Relaxed structures: amorphous Ti0.5Y0.5O1.07N0.46 on 4H-SiC

The learned potential PET-MAD made the insulator by melting and quenching. DFT then relaxed each cell, the stacks only partly.

A periodic stack with two interfaces, and hydrogen caps where the channel is cut (C120H24N22O49Si120Ti20Y20), relaxed in r2SCAN:
375
Lattice="9.2284 5.328 0 -9.2284 5.328 0 0 0 44.2245" pbc="T T T"
Si -4.6 2.716 0.034
Si 1.536 2.666 0.049
Si -6.133 5.311 0.021
Si -1.533 8.007 0.043
Si -0.056 5.33 0.051
Si 3.111 5.359 0.054
C -3.075 1.776 0.586
C -0.002 1.756 0.587
C -1.56 4.399 0.605
C 4.631 4.442 0.617
C 1.532 4.462 0.611
C 7.698 4.46 0.602
C -6.165 7.092 0.634
C -3.08 7.116 0.607
C 3.089 7.13 0.637
C 1.545 9.76 0.6
C -4.608 4.466 0.669
C -0.012 7.096 0.651
Si -0.004 1.767 2.497
Si -4.612 4.446 2.532
Si -1.547 4.426 2.503
Si 1.537 4.445 2.516
Si 4.624 4.442 2.503
Si 7.69 4.448 2.5
Si -6.153 7.099 2.518
Si -3.077 7.104 2.504
Si -0.002 7.102 2.524
Si 3.079 7.111 2.517
Si 6.155 7.101 2.489
Si 1.538 9.767 2.503
C -1.538 0.888 3.142
C 1.538 0.888 3.142
C -6.152 3.552 3.142
C -3.076 3.552 3.142
C 0 3.552 3.142
C 3.076 3.552 3.142
C 6.152 3.552 3.142
C -4.614 6.216 3.142
C -1.538 6.216 3.142
C 1.538 6.216 3.142
C 4.614 6.216 3.142
C 0 8.88 3.142
Si -1.538 0.888 5.036
Si 1.538 0.888 5.036
Si -6.152 3.552 5.036
Si -3.076 3.552 5.036
Si 0 3.552 5.036
Si 3.076 3.552 5.036
Si 6.152 3.552 5.036
Si -4.614 6.216 5.036
Si -1.538 6.216 5.036
Si 1.538 6.216 5.036
Si 4.614 6.216 5.036
Si 0 8.88 5.036
C -3.076 1.776 5.666
C 0 1.776 5.666
C 3.076 1.776 5.666
C -7.69 4.44 5.666
C -4.614 4.44 5.666
C -1.538 4.44 5.666
C 1.538 4.44 5.666
C 4.614 4.44 5.666
C 7.69 4.44 5.666
C -3.076 7.104 5.666
C 0 7.104 5.666
C 3.076 7.104 5.666
Si -3.076 1.776 7.554
Si 0 1.776 7.554
Si 3.076 1.776 7.554
Si -7.69 4.44 7.554
Si -4.614 4.44 7.554
Si -1.538 4.44 7.554
Si 1.538 4.44 7.554
Si 4.614 4.44 7.554
Si 7.69 4.44 7.554
Si -3.076 7.104 7.554
Si 0 7.104 7.554
Si 3.076 7.104 7.554
C 0 0 8.178
C -4.614 2.664 8.178
C -1.538 2.664 8.178
C 1.538 2.664 8.178
C 4.614 2.664 8.178
C -6.152 5.328 8.178
C -3.076 5.328 8.178
C 0 5.328 8.178
C 3.076 5.328 8.178
C 6.152 5.328 8.178
C -1.538 7.992 8.178
C 1.538 7.992 8.178
Si 0 0 10.071
Si -4.614 2.664 10.071
Si -1.538 2.664 10.071
Si 1.538 2.664 10.071
Si 4.614 2.664 10.071
Si -6.152 5.328 10.071
Si -3.076 5.328 10.071
Si 0 5.328 10.071
Si 3.076 5.328 10.071
Si 6.152 5.328 10.071
Si -1.538 7.992 10.071
Si 1.538 7.992 10.071
C -3.076 1.776 10.702
C 0 1.776 10.702
C 3.076 1.776 10.702
C -7.69 4.44 10.702
C -4.614 4.44 10.702
C -1.538 4.44 10.702
C 1.538 4.44 10.702
C 4.614 4.44 10.702
C 7.69 4.44 10.702
C -3.076 7.104 10.702
C 0 7.104 10.702
C 3.076 7.104 10.702
H -3.076 1.776 11.772
H 0 1.776 11.772
H 3.076 1.776 11.772
H -7.69 4.44 11.772
H -4.614 4.44 11.772
H -1.538 4.44 11.772
H 1.538 4.44 11.772
H 4.614 4.44 11.772
H 7.69 4.44 11.772
H -3.076 7.104 11.772
H 0 7.104 11.772
H 3.076 7.104 11.772
H -3.076 1.776 15.632
H 0 1.776 15.632
H 3.076 1.776 15.632
H -7.69 4.44 15.632
H -4.614 4.44 15.632
H -1.538 4.44 15.632
H 1.538 4.44 15.632
H 4.614 4.44 15.632
H 7.69 4.44 15.632
H -3.076 7.104 15.632
H 0 7.104 15.632
H 3.076 7.104 15.632
C -3.076 1.776 16.702
C 0 1.776 16.702
C 3.076 1.776 16.702
C -7.69 4.44 16.702
C -4.614 4.44 16.702
C -1.538 4.44 16.702
C 1.538 4.44 16.702
C 4.614 4.44 16.702
C 7.69 4.44 16.702
C -3.076 7.104 16.702
C 0 7.104 16.702
C 3.076 7.104 16.702
Si 0 0 17.333
Si -4.614 2.664 17.333
Si -1.538 2.664 17.333
Si 1.538 2.664 17.333
Si 4.614 2.664 17.333
Si -6.152 5.328 17.333
Si -3.076 5.328 17.333
Si 0 5.328 17.333
Si 3.076 5.328 17.333
Si 6.152 5.328 17.333
Si -1.538 7.992 17.333
Si 1.538 7.992 17.333
C 0 0 19.227
C -4.614 2.664 19.227
C -1.538 2.664 19.227
C 1.538 2.664 19.227
C 4.614 2.664 19.227
C -6.152 5.328 19.227
C -3.076 5.328 19.227
C 0 5.328 19.227
C 3.076 5.328 19.227
C 6.152 5.328 19.227
C -1.538 7.992 19.227
C 1.538 7.992 19.227
Si -3.076 1.776 19.85
Si 0 1.776 19.85
Si 3.076 1.776 19.85
Si -7.69 4.44 19.85
Si -4.614 4.44 19.85
Si -1.538 4.44 19.85
Si 1.538 4.44 19.85
Si 4.614 4.44 19.85
Si 7.69 4.44 19.85
Si -3.076 7.104 19.85
Si 0 7.104 19.85
Si 3.076 7.104 19.85
C -3.076 1.776 21.738
C 0 1.776 21.738
C 3.076 1.776 21.738
C -7.69 4.44 21.738
C -4.614 4.44 21.738
C -1.538 4.44 21.738
C 1.538 4.44 21.738
C 4.614 4.44 21.738
C 7.69 4.44 21.738
C -3.076 7.104 21.738
C 0 7.104 21.738
C 3.076 7.104 21.738
Si -1.538 0.888 22.369
Si 1.538 0.888 22.369
Si -6.152 3.552 22.369
Si -3.076 3.552 22.369
Si 0 3.552 22.369
Si 3.076 3.552 22.369
Si 6.152 3.552 22.369
Si -4.614 6.216 22.369
Si -1.538 6.216 22.369
Si 1.538 6.216 22.369
Si 4.614 6.216 22.369
Si 0 8.88 22.369
C -1.538 0.888 24.262
C 1.538 0.888 24.262
C -6.152 3.552 24.262
C -3.076 3.552 24.262
C 0 3.552 24.262
C 3.076 3.552 24.262
C 6.152 3.552 24.262
C -4.614 6.216 24.262
C -1.538 6.216 24.262
C 1.538 6.216 24.262
C 4.614 6.216 24.262
C 0 8.88 24.262
Si -1.532 4.457 24.85
Si 6.142 7.102 24.835
Si 0.006 1.77 24.858
Si -4.623 4.445 24.887
Si 1.541 4.443 24.93
Si 4.618 4.434 24.92
Si -6.15 7.104 24.926
Si -3.078 7.096 24.915
Si 0.004 7.104 24.893
Si 3.069 7.094 24.91
Si -1.533 9.76 24.906
Si 1.536 9.763 24.9
C -4.617 4.433 26.747
C -3.09 1.79 26.756
C -0.003 1.759 26.82
C -7.688 4.438 26.776
C 1.525 4.426 26.824
C 4.639 4.433 26.816
C 7.702 4.446 26.792
C -1.52 4.469 26.762
C -6.159 7.091 26.847
C -3.071 7.07 26.808
C 0 7.108 26.752
C 3.075 7.066 26.793
Si -1.543 2.695 26.987
Si 6.178 5.344 27.402
Si -4.592 7.974 27.43
Si -1.533 7.983 27.43
Si 1.541 7.98 27.387
Si 4.574 8.006 27.367
Si 1.534 2.667 27.474
Si -6.142 5.274 27.453
Si -3.084 5.278 27.459
Si 3.079 5.274 27.547
Si 0.008 5.368 27.485
Si 0.02 10.613 27.477
O 6.289 5.554 29.037
O 4.573 7.998 28.989
O 0.096 0.089 29.114
O 1.425 2.572 29.125
N -3.093 4.934 29.129
O -4.541 7.931 29.079
N -1.498 8.047 29.131
N 1.469 8.038 29.105
N -6.12 5.079 29.179
N 3.077 5.126 29.221
N -0.082 5.517 29.181
Ti -0.037 7.26 29.962
Y -1.294 1.539 30.158
Y 6.168 3.72 30.278
Ti -4.162 4.168 30.268
Ti 1.831 9.512 30.284
Y 1.343 4.399 30.434
Y -5.986 6.936 30.421
Y 3.728 6.684 30.554
O -3.375 2.461 31.264
O 3.198 8.71 31.321
O 0.255 8.713 31.384
O 7.496 5.239 31.507
O 1.599 6.4 31.515
N -4.413 5.717 31.695
O 2.631 3.166 31.843
O -7.331 5.588 31.777
N -0.459 2.722 31.994
O -2.408 7.984 32.15
O 4.52 5.194 32.261
Ti -1.013 9.037 32.691
Y 6.247 6.39 32.916
Ti -3.465 6.489 33.033
Y 0.642 1.161 33.223
Ti 3.489 3.935 33.226
Ti -0.63 4.136 33.229
Y -5.798 4.442 33.217
O -1.883 5.442 33.255
Ti 1.356 6.785 33.349
O 4.688 2.728 33.721
N 1.021 4.993 33.712
O 0.004 7.943 33.921
N 8.056 5.075 34.133
O -4.212 5.375 34.428
O 2.006 2.22 34.507
N 2.794 7.46 34.502
O -0.922 3.403 34.905
O -7.269 4.848 34.867
O 3.434 4.683 35.034
O 5.596 6.824 34.996
N -2.279 7.563 35.391
Ti -1.022 8.785 35.604
Y 1.324 3.903 35.688
Y -2.387 5.263 35.736
Ti 3.976 6.452 35.709
Y 4.97 3.173 36.049
Y -1.624 1.394 36.062
Ti -7.2 6.414 36.156
Ti 2.253 8.842 36.234
O 0.597 8.284 36.831
N 0.454 1.628 36.869
O 3.653 7.789 37.012
N 3.227 2.249 37.086
N 7.471 4.64 37.073
N 4.53 5.101 37.425
O -1.954 2.97 37.522
N -6.778 4.966 37.495
N -3.88 5.33 37.548
O -1.197 5.993 37.575
O 1.465 4.73 37.687
Ti -5.405 6.167 38.229
Y -3.867 3.169 38.5
Ti 6.121 4.481 38.519
N -3.451 7.957 38.504
Y 0.106 10.163 38.458
Y 0.014 3.028 38.705
Ti 3.19 4.48 38.745
Ti -2.608 6.286 38.675
Y 0.603 6.585 38.765
O 2.186 3.114 39.828
O 2.504 5.909 39.791
O 0.683 8.55 39.815
O 0.092 1.202 39.96
O 4.657 4.55 40.001
O 7.466 4.566 39.994
O -2.922 4.659 40.004
O 6.301 6.983 40.039
O -0.147 4.765 40.062
O -5.355 5.981 40.137
O -5.197 3.263 40.222
O -1.626 6.904 40.324
Y 1.987 1.246 41.156
Y 4.328 6.571 41.156
Y -3.245 8.492 41.202
Ti -1.655 5.304 41.264
Ti 7.456 6.254 41.258
Ti -4.619 4.555 41.399
Y 1.564 4.582 41.469
Ti 0.105 8.704 41.606
N 6.219 5.387 42.382
O -1.477 2.44 42.468
N -3.104 5.312 42.48
N 1.382 7.95 42.499
O 0.064 10.537 42.459
O 1.53 2.712 42.63
O 4.491 2.651 42.596
O -4.582 2.911 42.627
O -6.049 5.262 42.576
O -0.202 5.295 42.621
O 3.147 5.445 42.648
O -1.468 8.104 42.611
Si -1.537 2.62 44.122
Si 6.156 5.337 44.127
Si 4.582 2.665 44.207
Si -3.085 5.332 44.213
Si 1.532 7.968 44.204
Si 0.02 10.634 44.176

A periodic stack with two interfaces, and hydrogen caps where the channel is cut (C120H24N22O49Si120Ti20Y20), relaxed in r2SCAN:
375
Lattice="9.2284 5.328 0 -9.2284 5.328 0 0 0 44.7958" pbc="T T T"
Si 1.506 2.646 0.032
Si 3.082 5.299 0.004
Si 4.62 7.98 0.036
Si -0.02 10.599 0.002
Si 6.117 5.351 0.077
C -0.018 1.74 0.604
C 3.067 1.784 0.612
C -4.628 4.441 0.597
C -1.547 4.428 0.594
C 1.529 4.422 0.631
C 4.609 4.425 0.641
C 7.663 4.439 0.645
C -3.09 7.106 0.581
C -0.01 7.098 0.561
C 3.078 7.089 0.617
C 1.539 9.747 0.598
C -3.07 1.791 0.655
Si -3.072 1.782 2.53
Si -0.006 1.768 2.509
Si 3.079 1.779 2.504
Si -4.619 4.441 2.499
Si -1.54 4.435 2.497
Si 1.537 4.435 2.514
Si 4.612 4.431 2.518
Si 7.685 4.438 2.525
Si -3.08 7.106 2.492
Si -0.002 7.103 2.489
Si 3.074 7.103 2.509
Si 1.542 9.762 2.498
C -1.538 0.888 3.142
C 1.538 0.888 3.142
C -6.152 3.552 3.142
C -3.076 3.552 3.142
C 0 3.552 3.142
C 3.076 3.552 3.142
C 6.152 3.552 3.142
C -4.614 6.216 3.142
C -1.538 6.216 3.142
C 1.538 6.216 3.142
C 4.614 6.216 3.142
C 0 8.88 3.142
Si -1.538 0.888 5.036
Si 1.538 0.888 5.036
Si -6.152 3.552 5.036
Si -3.076 3.552 5.036
Si 0 3.552 5.036
Si 3.076 3.552 5.036
Si 6.152 3.552 5.036
Si -4.614 6.216 5.036
Si -1.538 6.216 5.036
Si 1.538 6.216 5.036
Si 4.614 6.216 5.036
Si 0 8.88 5.036
C -3.076 1.776 5.666
C 0 1.776 5.666
C 3.076 1.776 5.666
C -7.69 4.44 5.666
C -4.614 4.44 5.666
C -1.538 4.44 5.666
C 1.538 4.44 5.666
C 4.614 4.44 5.666
C 7.69 4.44 5.666
C -3.076 7.104 5.666
C 0 7.104 5.666
C 3.076 7.104 5.666
Si -3.076 1.776 7.554
Si 0 1.776 7.554
Si 3.076 1.776 7.554
Si -7.69 4.44 7.554
Si -4.614 4.44 7.554
Si -1.538 4.44 7.554
Si 1.538 4.44 7.554
Si 4.614 4.44 7.554
Si 7.69 4.44 7.554
Si -3.076 7.104 7.554
Si 0 7.104 7.554
Si 3.076 7.104 7.554
C 0 0 8.178
C -4.614 2.664 8.178
C -1.538 2.664 8.178
C 1.538 2.664 8.178
C 4.614 2.664 8.178
C -6.152 5.328 8.178
C -3.076 5.328 8.178
C 0 5.328 8.178
C 3.076 5.328 8.178
C 6.152 5.328 8.178
C -1.538 7.992 8.178
C 1.538 7.992 8.178
Si 0 0 10.071
Si -4.614 2.664 10.071
Si -1.538 2.664 10.071
Si 1.538 2.664 10.071
Si 4.614 2.664 10.071
Si -6.152 5.328 10.071
Si -3.076 5.328 10.071
Si 0 5.328 10.071
Si 3.076 5.328 10.071
Si 6.152 5.328 10.071
Si -1.538 7.992 10.071
Si 1.538 7.992 10.071
C -3.076 1.776 10.702
C 0 1.776 10.702
C 3.076 1.776 10.702
C -7.69 4.44 10.702
C -4.614 4.44 10.702
C -1.538 4.44 10.702
C 1.538 4.44 10.702
C 4.614 4.44 10.702
C 7.69 4.44 10.702
C -3.076 7.104 10.702
C 0 7.104 10.702
C 3.076 7.104 10.702
H -3.076 1.776 11.772
H 0 1.776 11.772
H 3.076 1.776 11.772
H -7.69 4.44 11.772
H -4.614 4.44 11.772
H -1.538 4.44 11.772
H 1.538 4.44 11.772
H 4.614 4.44 11.772
H 7.69 4.44 11.772
H -3.076 7.104 11.772
H 0 7.104 11.772
H 3.076 7.104 11.772
H -3.076 1.776 15.632
H 0 1.776 15.632
H 3.076 1.776 15.632
H -7.69 4.44 15.632
H -4.614 4.44 15.632
H -1.538 4.44 15.632
H 1.538 4.44 15.632
H 4.614 4.44 15.632
H 7.69 4.44 15.632
H -3.076 7.104 15.632
H 0 7.104 15.632
H 3.076 7.104 15.632
C -3.076 1.776 16.702
C 0 1.776 16.702
C 3.076 1.776 16.702
C -7.69 4.44 16.702
C -4.614 4.44 16.702
C -1.538 4.44 16.702
C 1.538 4.44 16.702
C 4.614 4.44 16.702
C 7.69 4.44 16.702
C -3.076 7.104 16.702
C 0 7.104 16.702
C 3.076 7.104 16.702
Si 0 0 17.333
Si -4.614 2.664 17.333
Si -1.538 2.664 17.333
Si 1.538 2.664 17.333
Si 4.614 2.664 17.333
Si -6.152 5.328 17.333
Si -3.076 5.328 17.333
Si 0 5.328 17.333
Si 3.076 5.328 17.333
Si 6.152 5.328 17.333
Si -1.538 7.992 17.333
Si 1.538 7.992 17.333
C 0 0 19.227
C -4.614 2.664 19.227
C -1.538 2.664 19.227
C 1.538 2.664 19.227
C 4.614 2.664 19.227
C -6.152 5.328 19.227
C -3.076 5.328 19.227
C 0 5.328 19.227
C 3.076 5.328 19.227
C 6.152 5.328 19.227
C -1.538 7.992 19.227
C 1.538 7.992 19.227
Si -3.076 1.776 19.85
Si 0 1.776 19.85
Si 3.076 1.776 19.85
Si -7.69 4.44 19.85
Si -4.614 4.44 19.85
Si -1.538 4.44 19.85
Si 1.538 4.44 19.85
Si 4.614 4.44 19.85
Si 7.69 4.44 19.85
Si -3.076 7.104 19.85
Si 0 7.104 19.85
Si 3.076 7.104 19.85
C -3.076 1.776 21.738
C 0 1.776 21.738
C 3.076 1.776 21.738
C -7.69 4.44 21.738
C -4.614 4.44 21.738
C -1.538 4.44 21.738
C 1.538 4.44 21.738
C 4.614 4.44 21.738
C 7.69 4.44 21.738
C -3.076 7.104 21.738
C 0 7.104 21.738
C 3.076 7.104 21.738
Si -1.538 0.888 22.369
Si 1.538 0.888 22.369
Si -6.152 3.552 22.369
Si -3.076 3.552 22.369
Si 0 3.552 22.369
Si 3.076 3.552 22.369
Si 6.152 3.552 22.369
Si -4.614 6.216 22.369
Si -1.538 6.216 22.369
Si 1.538 6.216 22.369
Si 4.614 6.216 22.369
Si 0 8.88 22.369
C -1.538 0.888 24.262
C 1.538 0.888 24.262
C -6.152 3.552 24.262
C -3.076 3.552 24.262
C 0 3.552 24.262
C 3.076 3.552 24.262
C 6.152 3.552 24.262
C -4.614 6.216 24.262
C -1.538 6.216 24.262
C 1.538 6.216 24.262
C 4.614 6.216 24.262
C 0 8.88 24.262
Si -0.01 1.773 24.896
Si 3.07 1.781 24.882
Si -7.684 4.44 24.882
Si -4.612 4.428 24.905
Si -1.53 4.442 24.899
Si 1.533 4.448 24.915
Si 4.613 4.447 24.885
Si -3.07 7.095 24.874
Si 0.013 7.112 24.918
Si 3.078 7.101 24.913
Si 6.154 7.1 24.893
Si -1.534 9.764 24.903
C -7.652 4.462 26.745
C -3.066 1.77 26.776
C -0.033 1.764 26.778
C 3.068 1.805 26.772
C -4.603 4.412 26.825
C 4.623 4.45 26.772
C -1.518 4.462 26.789
C 1.523 4.461 26.829
C -3.06 7.08 26.756
C 0.048 7.139 26.841
C 3.09 7.093 26.821
C -1.517 9.75 26.814
Si -4.592 7.99 27.295
Si -1.555 2.692 27.434
Si 1.471 2.668 27.399
Si -9.173 5.31 27.413
Si -3.066 5.309 27.409
Si 6.174 5.328 27.408
Si -6.136 5.357 27.372
Si 4.634 7.938 27.447
Si -1.521 7.962 27.401
Si 3.081 5.316 27.466
Si -0.012 5.367 27.476
Si 1.616 8.071 27.494
O 1.315 2.672 29.005
O -9.054 5.252 29.029
O -6.094 5.479 29.008
O -4.478 8.023 28.958
N -1.772 2.794 29.15
O -3.028 5.244 29.067
O -0.126 5.555 29.137
O -1.678 7.811 29.074
O 4.744 7.762 29.125
N 3.138 5.311 29.23
N 6.172 5.261 29.17
N 1.869 8.294 29.2
Ti -3.094 8.863 29.931
Ti -3.124 3.404 30.199
Y -1.092 0.992 30.32
Y 2.919 2.901 30.279
Ti -6.764 4.377 30.322
Ti 4.525 5.91 30.281
Ti -1.695 6.092 30.397
Y 1.473 6.55 30.5
O -5.203 3.944 31.299
N 4.899 4.158 31.323
O -2.883 7.358 31.35
O -2.562 4.825 31.446
O -1.478 9.631 31.46
O -2.836 2.07 31.571
N -6.551 6.325 31.587
O -0.364 6.313 31.644
O 3.408 6.441 31.755
O 1.391 8.794 31.901
O 1.854 3.594 32.133
Y -4.438 5.861 32.335
N -0.251 1.147 32.498
Ti -2.818 8.979 32.593
Ti 0.094 9.788 32.828
Ti 1.667 1.807 32.867
Y 3.215 8.128 33.239
Ti -1.75 1.975 33.269
Y 3.38 4.555 33.429
O 5.797 5.228 33.547
Y -0.323 5.751 33.832
N -1.207 3.619 33.927
O -3.666 7.883 33.9
N -1.07 8.798 34.02
O -4.922 4.709 34.113
O -7.953 5.179 34.096
O 1.939 6.317 34.088
O 2.847 2.265 34.215
O 4.692 7.367 34.849
N -1.817 1.444 35.211
Ti -2.367 8.072 35.225
Ti 5.773 5.787 35.268
Y -3.355 3.798 35.42
N -2.054 6.237 35.511
Ti -0.407 3.084 35.71
O 3.946 4.883 35.668
Y -6.251 5.815 35.692
N 0.303 4.879 35.851
Y -0.225 10.457 35.992
O 0.858 1.825 36.283
Y 2.155 5.949 36.417
N 6.556 4.261 36.478
O 1.708 9.601 36.591
O -4.595 4.615 36.937
Ti -1.031 5.617 36.965
N -1.566 3.671 37.127
Y 4.329 3.682 37.507
N -5.604 6.902 37.84
O 2.272 4.183 37.897
N -0.215 7.118 37.932
O 3.009 7.279 37.95
O -0.084 0.105 38.287
O -3.211 1.999 38.473
Y 1.427 2.305 38.489
Ti -4.613 5.484 38.488
Y 1.444 8.953 38.606
Y 7.063 5.272 38.806
Ti -2.098 3.489 38.947
O 4.732 5.142 39.135
N -2.482 5.444 39.131
Ti 4.273 6.902 39.138
Ti -1.36 7.066 39.439
O -5.704 4.418 39.513
O -2.444 8.578 39.747
O -0.565 3.049 39.87
O 2.113 1.872 40.652
O 3.303 7.07 40.678
O 0.832 9.643 40.773
O -3.276 3.223 40.865
O 7.141 5.914 40.959
N -0.292 6.917 40.962
Y 0.086 1.235 41.57
Y -5.744 3.749 41.686
Y 6.08 3.82 41.84
Y -1.645 4.753 41.77
Y 1.728 5.925 41.776
Ti 0.116 8.556 42.064
Ti -2.977 1.868 42.15
Ti 2.998 1.848 42.319
N -1.527 2.592 42.976
N 4.526 2.73 42.966
N -6.198 5.476 43.019
N 1.601 7.933 42.971
O 0.049 5.18 43.132
O -3.069 5.337 43.125
O -1.587 8.203 43.111
O 1.441 2.523 43.159
O -4.505 2.604 43.175
O 3.065 5.267 43.19
O 6.034 5.484 43.228
O -0.069 10.409 43.156
Si 4.601 2.674 44.712
Si -6.165 5.342 44.744
Si 1.559 7.969 44.739
Si -1.533 2.649 44.753
Si -3.092 5.329 44.751
Si 0.002 5.292 44.775
Si -1.566 8.01 44.785
